Relaxed structures: R-3m NaTmS2(10-14) on F-43m InP(110)

3 cells of NaTmS2(10-14) on 4 of InP(110), with [20-2-1] along [1-10]; the film is strained by +4.8% and +0.7% in the plane and −1.1% along its normal. The learned potential PET-MAD placed the film on the substrate, for up to three pairs of terminations. DFT then relaxed up to 6 Å on each side of the interface, with the rest of the substrate held and the rest of the film rigid, and the same atoms of each slab alone.

The interface (44 In, 21 Na, 44 P, 42 S and 21 Tm atoms), relaxed in r2SCAN+rVV10:
172
Lattice="8.3241 0 0 0 11.772 0 0 0 53.76" pbc="T T F"
P 2.079 4.235 6.632
P 6.241 4.235 6.632
P 2.079 10.121 6.632
P 6.241 10.121 6.632
In 4.16 5.468 7.293
In 8.322 5.468 7.293
In 4.16 11.354 7.293
In 8.322 11.354 7.293
In 2.084 2.93 8.852
In 6.246 2.93 8.852
In 2.084 8.816 8.852
In 6.246 8.816 8.852
P 0.002 1.466 8.952
P 4.164 1.466 8.952
P 0.002 7.352 8.952
P 4.164 7.352 8.952
P 2.082 4.383 10.986
P 6.244 4.383 10.986
In 0.002 5.865 11.046
In 4.164 5.865 11.046
P 2.082 10.269 10.986
P 6.244 10.269 10.986
In 0.002 11.752 11.046
In 4.164 11.752 11.046
P 0 1.472 13.092
P 4.162 1.472 13.092
In 2.081 2.943 13.092
In 6.243 2.943 13.092
P 0 7.358 13.092
P 4.162 7.358 13.092
In 2.081 8.829 13.092
In 6.243 8.829 13.092
In 0 0 15.173
In 4.162 0 15.173
P 2.081 4.415 15.173
P 6.243 4.415 15.173
In 0 5.886 15.173
In 4.162 5.886 15.173
P 2.081 10.3 15.173
P 6.243 10.3 15.173
P 0 1.472 17.254
P 4.162 1.472 17.254
In 2.081 2.943 17.254
In 6.243 2.943 17.254
P 0 7.358 17.254
P 4.162 7.358 17.254
In 2.081 8.829 17.254
In 6.243 8.829 17.254
In 0 0 19.335
In 4.162 0 19.335
P 2.081 4.415 19.335
P 6.243 4.415 19.335
In 0 5.886 19.335
In 4.162 5.886 19.335
P 2.081 10.3 19.335
P 6.243 10.3 19.335
P 0 1.472 21.416
P 4.162 1.472 21.416
In 2.081 2.943 21.416
In 6.243 2.943 21.416
P 0 7.358 21.416
P 4.162 7.358 21.416
In 2.081 8.829 21.416
In 6.243 8.829 21.416
P 2.073 4.504 23.435
P 6.237 4.489 23.447
In 4.149 11.693 23.447
P 2.069 10.225 23.53
P 6.243 10.235 23.537
In 0.001 11.71 23.467
In 4.157 5.964 23.551
In 8.314 5.968 23.563
P 4.122 1.512 25.419
In 6.237 2.88 25.395
In 2.063 2.987 25.446
P 0.017 1.502 25.46
P 4.14 7.384 25.73
In 6.25 8.838 25.709
In 2.044 8.886 25.734
P 8.318 7.335 25.776
In 4.089 11.681 27.343
In 4.118 5.48 27.449
In 0.019 0.068 27.537
P 6.201 4.112 27.564
In 0.001 5.458 27.577
P 2.083 4.087 27.692
P 6.231 10.429 27.7
P 2.042 10.333 27.818
S 8.103 1.319 29.935
Tm 6.258 3.337 30.227
S 4.393 1.331 30.285
Na 2.079 3.218 30.326
S 8.138 5.436 30.261
S 4.397 5.434 30.374
Na 2.044 7.447 30.362
Tm 6.29 11.062 30.391
S 4.372 9.17 30.534
S 8.145 9.209 30.53
Na 2.047 11.072 30.485
Tm 6.326 7.367 30.609
S 6.154 3.354 32.933
Na 0.076 1.372 33.062
Tm 4.278 1.384 33.065
Na 0.125 5.332 33.1
Tm 4.236 5.307 33.093
Tm 4.253 9.251 33.148
S 6.144 11.226 33.08
S 2.365 3.339 33.152
S 6.144 7.242 33.167
S 2.372 7.27 33.204
Na 0.092 9.252 33.201
S 2.371 11.225 33.2
S 4.211 1.353 35.803
S 4.211 5.277 35.803
S 4.211 9.201 35.803
S 0.337 1.472 35.939
Tm 2.276 3.372 35.871
Na 6.436 3.373 35.87
S 0.337 5.396 35.939
Tm 2.276 7.296 35.871
Na 6.436 7.297 35.87
S 0.337 9.32 35.939
Tm 2.276 11.22 35.871
Na 6.436 11.221 35.87
Tm 0.275 1.41 38.623
Na 4.435 1.411 38.622
S 2.21 3.315 38.555
Tm 0.275 5.334 38.623
Na 4.435 5.335 38.622
S 2.21 7.239 38.555
Tm 0.275 9.258 38.623
Na 4.435 9.259 38.622
S 2.21 11.163 38.555
S 6.66 3.434 38.691
S 6.66 7.358 38.691
S 6.66 11.282 38.691
S 0.209 1.353 41.307
S 0.209 5.277 41.307
S 0.209 9.201 41.307
S 4.659 1.472 41.443
Na 2.434 3.373 41.374
Tm 6.598 3.372 41.374
S 4.659 5.396 41.443
Na 2.434 7.297 41.374
Tm 6.598 7.296 41.374
S 4.659 9.32 41.443
Na 2.434 11.221 41.374
Tm 6.598 11.22 41.374
S 6.503 3.392 44.122
S 6.503 7.316 44.122
S 6.503 11.24 44.122
Na 0.387 1.423 44.197
Tm 4.593 1.429 44.199
S 2.635 3.391 44.171
Na 0.387 5.347 44.197
Tm 4.593 5.353 44.199
S 2.635 7.315 44.171
Na 0.387 9.271 44.197
Tm 4.593 9.277 44.199
S 2.635 11.239 44.171
Tm 2.434 3.389 46.805
Tm 2.434 7.313 46.805
Tm 2.434 11.237 46.805
S 4.387 1.427 46.92
S 4.387 5.351 46.92
S 4.387 9.275 46.92
Na 6.753 3.392 46.972
Na 6.753 7.316 46.972
Na 6.753 11.24 46.972
S 0.629 1.425 47.063
S 0.629 5.349 47.063
S 0.629 9.274 47.063

The strained slab of R-3m NaTmS2(10-14) alone (21 Na, 42 S and 21 Tm atoms), relaxed in r2SCAN+rVV10:
84
Lattice="8.3241 0 0 0 11.772 0 0 0 30.24" pbc="T T F"
S 8.061 1.393 6.763
Na 1.968 3.354 6.836
S 8.061 5.316 6.763
Na 1.973 7.279 6.834
S 8.061 9.241 6.763
Na 1.971 11.203 6.834
S 4.389 1.392 6.911
S 4.389 5.316 6.911
S 4.389 9.24 6.911
Tm 6.293 3.355 7.046
Tm 6.293 7.279 7.046
Tm 6.293 11.203 7.046
Na 0.063 1.398 9.587
Tm 4.181 1.391 9.597
S 6.095 3.354 9.617
Na 0.065 5.323 9.587
Tm 4.181 5.315 9.597
S 6.095 7.278 9.617
Na 0.064 9.246 9.587
Tm 4.181 9.239 9.597
S 6.095 11.202 9.617
S 2.311 3.356 9.675
S 2.311 7.28 9.675
S 2.311 11.204 9.675
S 4.137 1.355 12.303
S 4.137 5.279 12.303
S 4.137 9.203 12.303
S 0.263 1.474 12.439
Tm 2.202 3.374 12.371
Na 6.362 3.375 12.371
S 0.263 5.398 12.439
Tm 2.202 7.298 12.371
Na 6.362 7.299 12.371
S 0.263 9.322 12.439
Tm 2.202 11.222 12.371
Na 6.362 11.223 12.371
Tm 0.201 1.412 15.123
Na 4.361 1.413 15.123
S 2.136 3.317 15.055
Tm 0.201 5.336 15.123
Na 4.361 5.337 15.123
S 2.136 7.241 15.055
Tm 0.201 9.26 15.123
Na 4.361 9.261 15.123
S 2.136 11.165 15.055
S 6.586 3.436 15.191
S 6.586 7.36 15.191
S 6.586 11.284 15.191
S 0.135 1.355 17.807
S 0.135 5.279 17.807
S 0.135 9.203 17.807
S 4.584 1.474 17.943
Na 2.36 3.375 17.874
Tm 6.524 3.374 17.875
S 4.584 5.398 17.943
Na 2.36 7.299 17.874
Tm 6.524 7.298 17.875
S 4.584 9.322 17.943
Na 2.36 11.223 17.874
Tm 6.524 11.222 17.875
S 6.429 3.394 20.622
S 6.429 7.318 20.622
S 6.429 11.242 20.622
Na 0.313 1.425 20.697
Tm 4.519 1.431 20.7
S 2.561 3.393 20.671
Na 0.313 5.349 20.697
Tm 4.519 5.355 20.7
S 2.561 7.317 20.671
Na 0.313 9.273 20.697
Tm 4.519 9.279 20.7
S 2.561 11.241 20.671
Tm 2.36 3.391 23.305
Tm 2.36 7.315 23.305
Tm 2.36 11.239 23.305
S 4.313 1.429 23.42
S 4.313 5.353 23.42
S 4.313 9.277 23.42
Na 6.678 3.394 23.472
Na 6.678 7.318 23.472
Na 6.678 11.242 23.472
S 0.554 1.427 23.563
S 0.554 5.351 23.563
S 0.554 9.275 23.563
